Relaxed surfaces of AlRu2O6 (P321)

Miller indices refer to the conventional cell with roughly a = 8.5 Å, c = 4.3 Å. A slab's termination, or an adsorbate's site, needn't be the most stable one. Unless it was free, the lattice is the bulk crystal's, which may come from another functional.

A (10-10) slab with CO added as an adsorbate (12 Al, 1 C, 73 O and 24 Ru atoms, net moment 0.1 μB), relaxed in r2SCAN with the first 54 atoms held:
110
Lattice="-8.6316 0 0 -4.3158 -8.4725 0 0 0 28.2501" pbc="T T F"
O -11.915 -7.145 5.988
O -7.599 -7.145 5.988
O -7.146 -1.442 5.959
O -2.83 -1.442 5.959
O -7.474 -4.285 6.081
O -3.158 -4.285 6.081
Ru -8.458 -5.731 6.765
Ru -4.142 -5.731 6.765
Al -10.928 -8.444 6.88
Al -6.612 -8.444 6.88
Ru -6.561 -2.892 6.954
Ru -2.245 -2.892 6.954
O -9.828 -7.07 7.518
O -5.512 -7.07 7.518
O -9.613 -4.295 7.634
O -5.297 -4.295 7.634
O -5.453 -1.325 7.665
O -1.137 -1.325 7.665
O -11.878 -8.353 8.422
O -7.562 -8.353 8.422
O -7.631 -5.57 8.483
O -3.315 -5.57 8.483
O -7.646 -2.821 8.484
O -3.331 -2.821 8.484
Al -8.695 -4.238 9.248
Al -4.38 -4.238 9.248
Ru -8.658 -1.295 9.249
Ru -4.343 -1.295 9.249
Ru -10.787 -6.947 9.254
Ru -6.472 -6.947 9.254
O -9.651 -2.84 10
O -5.335 -2.84 10
O -9.754 -8.381 10.112
O -5.438 -8.381 10.112
O -9.642 -5.601 10.085
O -5.327 -5.601 10.085
O -7.658 -4.287 10.813
O -3.342 -4.287 10.813
O -7.471 -1.355 10.82
O -3.155 -1.355 10.82
O -11.775 -7.073 10.927
O -7.459 -7.073 10.927
Ru -6.497 -2.879 11.56
Ru -2.181 -2.879 11.56
Al -6.461 -0.008 11.671
Al -2.145 -0.008 11.671
Ru -8.648 -5.706 11.769
Ru -4.332 -5.706 11.769
O -5.442 -1.421 12.383
O -1.127 -1.421 12.383
O -9.747 -7.148 12.543
O -5.431 -7.148 12.543
O -9.816 -4.294 12.504
O -5.5 -4.294 12.504
O -7.546 -2.911 13.211
O -3.229 -2.916 13.204
O -7.486 -0.055 13.244
O -3.161 -0.056 13.241
O -7.536 -5.653 13.367
O -3.222 -5.655 13.368
Ru -8.65 -1.47 13.984
Ru -4.321 -1.475 13.969
Al -6.525 -4.246 14.086
Al -2.208 -4.243 14.078
Ru -10.806 -7.115 14.188
Ru -6.479 -7.11 14.191
O -9.82 -2.852 14.823
O -5.51 -2.839 14.815
O -9.825 -5.584 14.942
O -5.51 -5.587 14.94
O -5.327 -0.064 14.91
O -1.011 -0.058 14.938
O -3.224 -4.159 15.64
O -3.322 -1.385 15.642
O -7.653 -7.057 15.736
O -7.545 -4.139 15.658
O -7.659 -1.351 15.678
O -11.966 -7.079 15.752
Al -4.288 -0.001 16.429
Al -12.936 -8.456 16.512
Ru -8.674 -5.525 16.506
Ru -4.334 -5.548 16.527
Ru -6.482 -2.68 16.472
Ru -2.172 -2.749 16.496
O -9.64 -7.07 17.235
O -5.361 -7.065 17.245
O -5.306 -1.307 17.273
O -1.047 -1.334 17.301
O -9.782 -4.144 17.398
O -5.448 -4.113 17.352
O -3.3 -0.059 18.007
O -3.192 -5.606 18.096
O -7.688 -0.041 18.142
O -7.548 -5.634 18.203
O -7.498 -2.79 18.218
O -3.139 -2.806 18.246
Al -6.6 -4.217 18.73
Ru -6.462 -7.227 18.814
Ru -10.699 -7.142 18.791
Ru -4.343 -1.413 18.936
Al -2.159 -4.214 19.045
Ru -8.822 -1.492 18.977
O -10.008 -5.737 19.739
O -5.427 -0.049 19.66
O -1.222 -0.033 19.749
O -5.378 -3.098 19.833
O -9.67 -2.886 19.788
O -5.579 -5.236 19.935
C -4.749 -4.227 20.116
O -3.557 -4.303 20.436

A (10-10) slab with N added as an adsorbate (12 Al, 1 N, 72 O and 24 Ru atoms, net moment 2.2 μB), relaxed in RPBE with the first 78 atoms held:
109
Lattice="-8.7536 0 0 -4.3768 -8.5508 0 0 0 28.4543" pbc="T T F"
O -11.393 -5.81 5.857
O -7.016 -5.81 5.857
O -7.701 -3.026 5.943
O -3.324 -3.026 5.943
O -7.565 -0.128 6.111
O -3.188 -0.128 6.111
Ru -8.519 -1.57 6.752
Ru -4.142 -1.57 6.752
Al -6.632 -4.264 6.882
Al -2.255 -4.264 6.882
Ru -11.008 -7.227 6.96
Ru -6.632 -7.227 6.96
O -9.942 -2.828 7.493
O -5.565 -2.828 7.493
O -9.741 -8.535 7.604
O -5.364 -8.535 7.604
O -9.869 -5.598 7.686
O -5.493 -5.598 7.686
O -7.626 -4.182 8.44
O -3.249 -4.182 8.44
O -12.117 -7.111 8.502
O -7.74 -7.111 8.502
O -7.759 -1.378 8.518
O -3.382 -1.378 8.518
Al -8.808 -8.517 9.271
Al -4.431 -8.517 9.271
Ru -8.761 -5.568 9.299
Ru -4.384 -5.568 9.299
Ru -6.549 -2.729 9.285
Ru -2.172 -2.729 9.285
O -9.77 -7.116 10.057
O -5.393 -7.116 10.057
O -9.888 -4.186 10.145
O -5.511 -4.186 10.145
O -5.382 -1.369 10.086
O -1.005 -1.369 10.086
O -12.138 -8.548 10.874
O -7.761 -8.548 10.874
O -7.564 -5.625 10.894
O -3.187 -5.625 10.894
O -7.549 -2.825 11.011
O -3.172 -2.825 11.011
Ru -10.952 -7.162 11.656
Ru -6.576 -7.162 11.656
Al -10.913 -4.265 11.762
Al -6.536 -4.265 11.762
Ru -8.746 -1.457 11.814
Ru -4.37 -1.457 11.814
O -9.887 -5.7 12.484
O -5.51 -5.7 12.484
O -9.877 -2.913 12.618
O -5.501 -2.913 12.618
O -5.567 -0.062 12.571
O -1.19 -0.062 12.571
O -12.002 -7.188 13.336
O -7.625 -7.188 13.336
O -7.559 -4.338 13.383
O -3.182 -4.338 13.383
O -7.615 -1.424 13.47
O -3.238 -1.424 13.47
Ru -8.756 -5.733 14.141
Ru -4.379 -5.733 14.141
Al -10.966 -8.54 14.192
Al -6.589 -8.54 14.192
Ru -6.55 -2.887 14.298
Ru -2.173 -2.887 14.298
O -9.953 -7.101 14.943
O -5.577 -7.101 14.943
O -9.741 -4.273 15.08
O -5.364 -4.273 15.08
O -5.562 -1.35 15.06
O -1.185 -1.35 15.06
O -11.992 -8.461 15.809
O -7.615 -8.461 15.809
O -7.744 -5.645 15.868
O -3.367 -5.645 15.868
O -7.733 -2.841 15.898
O -3.356 -2.841 15.898
Ru -10.963 -7.005 16.664
Ru -6.542 -6.968 16.678
Al -4.358 -4.275 16.715
Al -8.7 -4.243 16.668
Ru -8.737 -1.293 16.661
Ru -4.351 -1.29 16.657
O -9.76 -5.645 17.432
O -9.764 -2.834 17.448
O -5.387 -2.825 17.445
O -9.869 -8.455 17.498
O -5.491 -8.451 17.504
O -5.398 -5.643 17.454
O -7.743 -4.259 18.303
O -7.623 -1.342 18.266
O -3.242 -1.304 18.266
O -7.567 -7.087 18.409
O -3.391 -4.246 18.385
O -11.948 -7.162 18.464
Ru -6.489 -2.988 19.001
Ru -2.1 -2.913 19.002
Al -10.841 -8.549 19.062
Al -6.461 -8.482 19.077
Ru -8.971 -5.828 19.182
Ru -4.336 -5.806 19.504
O -9.885 -4.36 19.823
O -9.771 -7.289 19.991
O -5.496 -7.238 19.991
O -5.638 -4.323 19.951
O -6.022 -1.526 20.039
O -1.7 -1.485 20.081
N -3.413 -5.621 20.828

A (10-10) slab with N added as an adsorbate (12 Al, 1 N, 72 O and 24 Ru atoms, net moment 0.2 μB), relaxed in RPBE with the first 78 atoms held:
109
Lattice="-8.7536 0 0 -4.3768 -8.5508 0 0 0 28.4543" pbc="T T F"
O -11.393 -5.81 5.857
O -7.016 -5.81 5.857
O -7.701 -3.026 5.943
O -3.324 -3.026 5.943
O -7.565 -0.128 6.111
O -3.188 -0.128 6.111
Ru -8.519 -1.57 6.752
Ru -4.142 -1.57 6.752
Al -6.632 -4.264 6.882
Al -2.255 -4.264 6.882
Ru -11.008 -7.227 6.96
Ru -6.632 -7.227 6.96
O -9.942 -2.828 7.493
O -5.565 -2.828 7.493
O -9.741 -8.535 7.604
O -5.364 -8.535 7.604
O -9.869 -5.598 7.686
O -5.493 -5.598 7.686
O -7.626 -4.182 8.44
O -3.249 -4.182 8.44
O -12.117 -7.111 8.502
O -7.74 -7.111 8.502
O -7.759 -1.378 8.518
O -3.382 -1.378 8.518
Al -8.808 -8.517 9.271
Al -4.431 -8.517 9.271
Ru -8.761 -5.568 9.299
Ru -4.384 -5.568 9.299
Ru -6.549 -2.729 9.285
Ru -2.172 -2.729 9.285
O -9.77 -7.116 10.057
O -5.393 -7.116 10.057
O -9.888 -4.186 10.145
O -5.511 -4.186 10.145
O -5.382 -1.369 10.086
O -1.005 -1.369 10.086
O -12.138 -8.548 10.874
O -7.761 -8.548 10.874
O -7.564 -5.625 10.894
O -3.187 -5.625 10.894
O -7.549 -2.825 11.011
O -3.172 -2.825 11.011
Ru -10.952 -7.162 11.656
Ru -6.576 -7.162 11.656
Al -10.913 -4.265 11.762
Al -6.536 -4.265 11.762
Ru -8.746 -1.457 11.814
Ru -4.37 -1.457 11.814
O -9.887 -5.7 12.484
O -5.51 -5.7 12.484
O -9.877 -2.913 12.618
O -5.501 -2.913 12.618
O -5.567 -0.062 12.571
O -1.19 -0.062 12.571
O -12.002 -7.188 13.336
O -7.625 -7.188 13.336
O -7.559 -4.338 13.383
O -3.182 -4.338 13.383
O -7.615 -1.424 13.47
O -3.238 -1.424 13.47
Ru -8.756 -5.733 14.141
Ru -4.379 -5.733 14.141
Al -10.966 -8.54 14.192
Al -6.589 -8.54 14.192
Ru -6.55 -2.887 14.298
Ru -2.173 -2.887 14.298
O -9.953 -7.101 14.943
O -5.577 -7.101 14.943
O -9.741 -4.273 15.08
O -5.364 -4.273 15.08
O -5.562 -1.35 15.06
O -1.185 -1.35 15.06
O -11.992 -8.461 15.809
O -7.615 -8.461 15.809
O -7.744 -5.645 15.868
O -3.367 -5.645 15.868
O -7.733 -2.841 15.898
O -3.356 -2.841 15.898
Ru -10.959 -7.002 16.649
Ru -6.578 -7.012 16.668
Al -8.694 -4.249 16.681
Al -4.334 -4.224 16.685
Ru -8.727 -1.296 16.665
Ru -4.38 -1.302 16.668
O -9.776 -5.647 17.414
O -5.385 -5.638 17.436
O -5.492 -8.47 17.514
O -9.886 -8.447 17.527
O -9.741 -2.827 17.479
O -5.357 -2.799 17.505
O -7.815 -4.371 18.347
O -7.543 -1.334 18.319
O -3.267 -1.317 18.28
O -11.975 -7.066 18.419
O -7.559 -7.123 18.425
O -3.41 -4.254 18.365
Ru -2.128 -2.953 18.996
Al -6.499 -8.548 19.067
Al -10.964 -8.418 19.053
Ru -6.517 -3.013 19.094
Ru -8.986 -5.806 19.17
Ru -4.627 -5.839 19.185
O -5.576 -4.469 19.924
O -9.959 -4.405 19.869
O -9.777 -7.287 19.954
O -5.429 -7.317 19.985
O -1.748 -1.543 20.107
N -6.66 -2.016 20.565
O -6.901 -0.798 20.76

A (10-10) slab (12 Al, 72 O and 24 Ru atoms), relaxed in RPBE with the first 78 atoms held:
108
Lattice="-8.7536 0 0 -4.3768 -8.5508 0 0 0 28.4543" pbc="T T F"
O -11.393 -5.81 5.857
O -7.016 -5.81 5.857
O -7.701 -3.026 5.943
O -3.324 -3.026 5.943
O -7.565 -0.128 6.111
O -3.188 -0.128 6.111
Ru -8.519 -1.57 6.752
Ru -4.142 -1.57 6.752
Al -6.632 -4.264 6.882
Al -2.255 -4.264 6.882
Ru -11.008 -7.227 6.96
Ru -6.632 -7.227 6.96
O -9.942 -2.828 7.493
O -5.565 -2.828 7.493
O -9.741 -8.535 7.604
O -5.364 -8.535 7.604
O -9.869 -5.598 7.686
O -5.493 -5.598 7.686
O -7.626 -4.182 8.44
O -3.249 -4.182 8.44
O -12.117 -7.111 8.502
O -7.74 -7.111 8.502
O -7.759 -1.378 8.518
O -3.382 -1.378 8.518
Al -8.808 -8.517 9.271
Al -4.431 -8.517 9.271
Ru -8.761 -5.568 9.299
Ru -4.384 -5.568 9.299
Ru -6.549 -2.729 9.285
Ru -2.172 -2.729 9.285
O -9.77 -7.116 10.057
O -5.393 -7.116 10.057
O -9.888 -4.186 10.145
O -5.511 -4.186 10.145
O -5.382 -1.369 10.086
O -1.005 -1.369 10.086
O -12.138 -8.548 10.874
O -7.761 -8.548 10.874
O -7.564 -5.625 10.894
O -3.187 -5.625 10.894
O -7.549 -2.825 11.011
O -3.172 -2.825 11.011
Ru -10.952 -7.162 11.656
Ru -6.576 -7.162 11.656
Al -10.913 -4.265 11.762
Al -6.536 -4.265 11.762
Ru -8.746 -1.457 11.814
Ru -4.37 -1.457 11.814
O -9.887 -5.7 12.484
O -5.51 -5.7 12.484
O -9.877 -2.913 12.618
O -5.501 -2.913 12.618
O -5.567 -0.062 12.571
O -1.19 -0.062 12.571
O -12.002 -7.188 13.336
O -7.625 -7.188 13.336
O -7.559 -4.338 13.383
O -3.182 -4.338 13.383
O -7.615 -1.424 13.47
O -3.238 -1.424 13.47
Ru -8.756 -5.733 14.141
Ru -4.379 -5.733 14.141
Al -10.966 -8.54 14.192
Al -6.589 -8.54 14.192
Ru -6.55 -2.887 14.298
Ru -2.173 -2.887 14.298
O -9.953 -7.101 14.943
O -5.577 -7.101 14.943
O -9.741 -4.273 15.08
O -5.364 -4.273 15.08
O -5.562 -1.35 15.06
O -1.185 -1.35 15.06
O -11.992 -8.461 15.809
O -7.615 -8.461 15.809
O -7.744 -5.645 15.868
O -3.367 -5.645 15.868
O -7.733 -2.841 15.898
O -3.356 -2.841 15.898
Ru -10.954 -7.004 16.669
Ru -6.577 -7.005 16.669
Al -8.695 -4.242 16.683
Al -4.318 -4.242 16.683
Ru -8.742 -1.293 16.655
Ru -4.365 -1.293 16.654
O -9.744 -5.654 17.436
O -5.367 -5.654 17.435
O -9.877 -8.458 17.514
O -5.499 -8.458 17.514
O -9.761 -2.836 17.453
O -5.385 -2.836 17.453
O -7.633 -1.323 18.269
O -3.256 -1.323 18.269
O -7.762 -4.261 18.351
O -3.385 -4.261 18.351
O -11.937 -7.104 18.462
O -7.561 -7.104 18.461
Ru -6.495 -2.952 18.993
Ru -2.118 -2.952 18.993
Al -10.87 -8.539 19.072
Al -6.494 -8.54 19.071
Ru -8.984 -5.845 19.202
Ru -4.608 -5.845 19.202
O -9.937 -4.403 19.844
O -5.561 -4.403 19.844
O -9.8 -7.301 20.012
O -5.424 -7.301 20.011
O -6.108 -1.535 20.096
O -1.731 -1.535 20.096

A (10-10) slab with O2H added as an adsorbate (12 Al, 1 H, 74 O and 24 Ru atoms, net moment 0.9 μB), relaxed in r2SCAN with the first 54 atoms held:
111
Lattice="-8.6316 0 0 -4.3158 -8.4725 0 0 0 28.2501" pbc="T T F"
O -11.915 -7.145 5.988
O -7.599 -7.145 5.988
O -7.146 -1.442 5.959
O -2.83 -1.442 5.959
O -7.474 -4.285 6.081
O -3.158 -4.285 6.081
Ru -8.458 -5.731 6.765
Ru -4.142 -5.731 6.765
Al -10.928 -8.444 6.88
Al -6.612 -8.444 6.88
Ru -6.561 -2.892 6.954
Ru -2.245 -2.892 6.954
O -9.828 -7.07 7.518
O -5.512 -7.07 7.518
O -9.613 -4.295 7.634
O -5.297 -4.295 7.634
O -5.453 -1.325 7.665
O -1.137 -1.325 7.665
O -11.878 -8.353 8.422
O -7.562 -8.353 8.422
O -7.631 -5.57 8.483
O -3.315 -5.57 8.483
O -7.646 -2.821 8.484
O -3.331 -2.821 8.484
Al -8.695 -4.238 9.248
Al -4.38 -4.238 9.248
Ru -8.658 -1.295 9.249
Ru -4.343 -1.295 9.249
Ru -10.787 -6.947 9.254
Ru -6.472 -6.947 9.254
O -9.651 -2.84 10
O -5.335 -2.84 10
O -9.754 -8.381 10.112
O -5.438 -8.381 10.112
O -9.642 -5.601 10.085
O -5.327 -5.601 10.085
O -7.658 -4.287 10.813
O -3.342 -4.287 10.813
O -7.471 -1.355 10.82
O -3.155 -1.355 10.82
O -11.775 -7.073 10.927
O -7.459 -7.073 10.927
Ru -6.497 -2.879 11.56
Ru -2.181 -2.879 11.56
Al -6.461 -0.008 11.671
Al -2.145 -0.008 11.671
Ru -8.648 -5.706 11.769
Ru -4.332 -5.706 11.769
O -5.442 -1.421 12.383
O -1.127 -1.421 12.383
O -9.747 -7.148 12.543
O -5.431 -7.148 12.543
O -9.816 -4.294 12.504
O -5.5 -4.294 12.504
O -7.549 -2.912 13.209
O -3.229 -2.914 13.207
O -7.479 -0.056 13.246
O -3.165 -0.058 13.243
O -7.54 -5.657 13.367
O -3.219 -5.656 13.366
Ru -8.647 -1.468 13.984
Ru -4.327 -1.471 13.978
Al -6.524 -4.246 14.076
Al -2.198 -4.248 14.082
Ru -10.796 -7.113 14.192
Ru -6.493 -7.118 14.192
O -9.83 -2.84 14.824
O -5.519 -2.834 14.814
O -9.82 -5.594 14.934
O -5.517 -5.59 14.925
O -5.327 -0.056 14.934
O -1.018 -0.055 14.939
O -7.541 -4.148 15.646
O -3.228 -4.137 15.635
O -11.975 -7.067 15.736
O -7.653 -7.086 15.747
O -7.661 -1.36 15.669
O -3.339 -1.377 15.661
Al -4.317 -8.44 16.502
Ru -8.616 -5.538 16.522
Ru -4.333 -5.533 16.494
Ru -6.494 -2.705 16.48
Ru -2.185 -2.72 16.489
Al -4.309 -0.024 16.507
O -9.663 -7.056 17.247
O -5.339 -7.04 17.292
O -9.73 -4.118 17.331
O -5.413 -4.118 17.315
O -5.329 -1.366 17.314
O -1.028 -1.336 17.29
O -7.53 -5.583 18.121
O -3.207 -5.535 18.067
O -7.63 -0.051 18.057
O -3.333 -0.044 18.071
O -7.439 -2.861 18.207
O -3.111 -2.819 18.283
Ru -10.784 -7.097 18.751
Ru -6.428 -7.177 18.902
Al -10.657 -4.187 18.89
Al -6.318 -4.202 18.877
Ru -8.763 -1.513 18.947
Ru -4.401 -1.434 19.059
O -1.044 -0.034 19.648
O -9.872 -8.439 19.688
O -5.364 -2.861 19.745
O -10.15 -5.678 19.779
O -5.77 -5.679 19.775
O -9.607 -2.9 19.753
H -8.613 -7.716 20.476
O -7.634 -7.889 20.636
O -3.337 -0.854 20.613

A (10-10) slab with O2H added as an adsorbate (12 Al, 1 H, 74 O and 24 Ru atoms, net moment 0.9 μB), relaxed in r2SCAN with the first 54 atoms held:
111
Lattice="-8.6316 0 0 -4.3158 -8.4725 0 0 0 28.2501" pbc="T T F"
O -11.915 -7.145 5.988
O -7.599 -7.145 5.988
O -7.146 -1.442 5.959
O -2.83 -1.442 5.959
O -7.474 -4.285 6.081
O -3.158 -4.285 6.081
Ru -8.458 -5.731 6.765
Ru -4.142 -5.731 6.765
Al -10.928 -8.444 6.88
Al -6.612 -8.444 6.88
Ru -6.561 -2.892 6.954
Ru -2.245 -2.892 6.954
O -9.828 -7.07 7.518
O -5.512 -7.07 7.518
O -9.613 -4.295 7.634
O -5.297 -4.295 7.634
O -5.453 -1.325 7.665
O -1.137 -1.325 7.665
O -11.878 -8.353 8.422
O -7.562 -8.353 8.422
O -7.631 -5.57 8.483
O -3.315 -5.57 8.483
O -7.646 -2.821 8.484
O -3.331 -2.821 8.484
Al -8.695 -4.238 9.248
Al -4.38 -4.238 9.248
Ru -8.658 -1.295 9.249
Ru -4.343 -1.295 9.249
Ru -10.787 -6.947 9.254
Ru -6.472 -6.947 9.254
O -9.651 -2.84 10
O -5.335 -2.84 10
O -9.754 -8.381 10.112
O -5.438 -8.381 10.112
O -9.642 -5.601 10.085
O -5.327 -5.601 10.085
O -7.658 -4.287 10.813
O -3.342 -4.287 10.813
O -7.471 -1.355 10.82
O -3.155 -1.355 10.82
O -11.775 -7.073 10.927
O -7.459 -7.073 10.927
Ru -6.497 -2.879 11.56
Ru -2.181 -2.879 11.56
Al -6.461 -0.008 11.671
Al -2.145 -0.008 11.671
Ru -8.648 -5.706 11.769
Ru -4.332 -5.706 11.769
O -5.442 -1.421 12.383
O -1.127 -1.421 12.383
O -9.747 -7.148 12.543
O -5.431 -7.148 12.543
O -9.816 -4.294 12.504
O -5.5 -4.294 12.504
O -7.543 -2.911 13.209
O -3.233 -2.913 13.205
O -7.478 -0.054 13.245
O -3.162 -0.056 13.246
O -7.536 -5.658 13.365
O -3.224 -5.659 13.369
Ru -8.64 -1.466 13.982
Ru -4.33 -1.469 13.976
Al -6.518 -4.248 14.073
Al -2.207 -4.248 14.079
Ru -10.806 -7.114 14.2
Ru -6.48 -7.116 14.192
O -9.83 -2.835 14.809
O -5.505 -2.843 14.821
O -9.828 -5.59 14.932
O -5.513 -5.589 14.933
O -1.003 -0.051 14.937
O -5.323 -0.05 14.938
O -7.541 -4.148 15.632
O -3.24 -4.14 15.639
O -7.64 -7.069 15.746
O -7.648 -1.367 15.663
O -3.337 -1.355 15.66
O -11.975 -7.078 15.761
Al -8.6 -8.456 16.494
Ru -8.634 -5.533 16.514
Ru -4.345 -5.523 16.52
Ru -6.498 -2.736 16.482
Ru -2.181 -2.702 16.47
Al -8.617 -0.018 16.527
O -9.661 -7.053 17.252
O -5.339 -7.051 17.268
O -9.75 -4.129 17.307
O -5.358 -1.324 17.279
O -1.042 -1.336 17.3
O -5.472 -4.137 17.383
O -7.536 -5.57 18.115
O -3.232 -5.57 18.102
O -7.665 -0.067 18.141
O -3.335 -0.024 18.091
O -7.491 -2.842 18.165
O -3.16 -2.834 18.151
Ru -10.72 -7.137 18.814
Ru -6.405 -7.123 18.819
Al -10.739 -4.226 18.828
Ru -4.46 -1.483 18.941
Al -6.456 -4.142 19.034
Ru -8.74 -1.524 19.046
O -9.796 -2.953 19.723
O -5.222 -2.907 19.72
O -5.455 -0.014 19.664
O -1.184 -0.045 19.672
O -10.13 -5.671 19.77
O -5.83 -5.687 19.812
H -8.582 -3.589 20.502
O -7.634 -1.988 20.588
O -7.584 -3.425 20.666

A (10-10) slab with O2H added as an adsorbate (12 Al, 1 H, 74 O and 24 Ru atoms, net moment 4.9 μB), relaxed in r2SCAN with the first 54 atoms held:
111
Lattice="-8.6316 0 0 -4.3158 -8.4725 0 0 0 28.2501" pbc="T T F"
O -11.915 -7.145 5.988
O -7.599 -7.145 5.988
O -7.146 -1.442 5.959
O -2.83 -1.442 5.959
O -7.474 -4.285 6.081
O -3.158 -4.285 6.081
Ru -8.458 -5.731 6.765
Ru -4.142 -5.731 6.765
Al -10.928 -8.444 6.88
Al -6.612 -8.444 6.88
Ru -6.561 -2.892 6.954
Ru -2.245 -2.892 6.954
O -9.828 -7.07 7.518
O -5.512 -7.07 7.518
O -9.613 -4.295 7.634
O -5.297 -4.295 7.634
O -5.453 -1.325 7.665
O -1.137 -1.325 7.665
O -11.878 -8.353 8.422
O -7.562 -8.353 8.422
O -7.631 -5.57 8.483
O -3.315 -5.57 8.483
O -7.646 -2.821 8.484
O -3.331 -2.821 8.484
Al -8.695 -4.238 9.248
Al -4.38 -4.238 9.248
Ru -8.658 -1.295 9.249
Ru -4.343 -1.295 9.249
Ru -10.787 -6.947 9.254
Ru -6.472 -6.947 9.254
O -9.651 -2.84 10
O -5.335 -2.84 10
O -9.754 -8.381 10.112
O -5.438 -8.381 10.112
O -9.642 -5.601 10.085
O -5.327 -5.601 10.085
O -7.658 -4.287 10.813
O -3.342 -4.287 10.813
O -7.471 -1.355 10.82
O -3.155 -1.355 10.82
O -11.775 -7.073 10.927
O -7.459 -7.073 10.927
Ru -6.497 -2.879 11.56
Ru -2.181 -2.879 11.56
Al -6.461 -0.008 11.671
Al -2.145 -0.008 11.671
Ru -8.648 -5.706 11.769
Ru -4.332 -5.706 11.769
O -5.442 -1.421 12.383
O -1.127 -1.421 12.383
O -9.747 -7.148 12.543
O -5.431 -7.148 12.543
O -9.816 -4.294 12.504
O -5.5 -4.294 12.504
O -7.542 -2.913 13.21
O -3.233 -2.915 13.205
O -7.479 -0.056 13.245
O -3.162 -0.06 13.248
O -7.536 -5.659 13.366
O -3.223 -5.658 13.369
Ru -8.64 -1.47 13.981
Ru -4.331 -1.473 13.974
Al -6.519 -4.248 14.073
Al -2.205 -4.25 14.078
Ru -10.804 -7.113 14.198
Ru -6.479 -7.117 14.19
O -9.827 -2.842 14.812
O -5.508 -2.846 14.833
O -9.827 -5.592 14.938
O -5.515 -5.588 14.937
O -5.323 -0.052 14.933
O -1.002 -0.056 14.938
O -7.541 -4.155 15.637
O -3.239 -4.139 15.639
O -7.64 -7.075 15.747
O -7.649 -1.373 15.662
O -3.334 -1.364 15.657
O -11.973 -7.07 15.754
Al -8.601 -8.464 16.481
Ru -8.632 -5.541 16.519
Ru -4.351 -5.524 16.522
Ru -6.501 -2.753 16.497
Ru -2.187 -2.716 16.471
Al -8.595 -0.012 16.512
O -9.65 -7.066 17.262
O -5.338 -7.06 17.258
O -9.75 -4.133 17.321
O -5.351 -1.323 17.272
O -1.04 -1.335 17.297
O -5.482 -4.143 17.41
O -7.531 -5.579 18.111
O -3.23 -5.586 18.097
O -3.188 -2.864 18.144
O -7.501 -2.822 18.148
O -7.672 -0.068 18.118
O -3.309 -0.051 18.078
Ru -10.725 -7.149 18.812
Ru -6.4 -7.129 18.797
Al -10.742 -4.253 18.832
Ru -4.429 -1.48 18.914
Ru -8.788 -1.566 18.993
Al -6.505 -4.171 19.098
O -9.908 -2.84 19.66
O -5.469 -0.031 19.675
O -1.169 -0.046 19.713
O -10.129 -5.684 19.765
O -5.759 -5.726 19.773
O -5.275 -2.838 19.752
O -7.548 -3.703 20.58
H -6.669 -2.03 20.559
O -7.626 -2.258 20.658
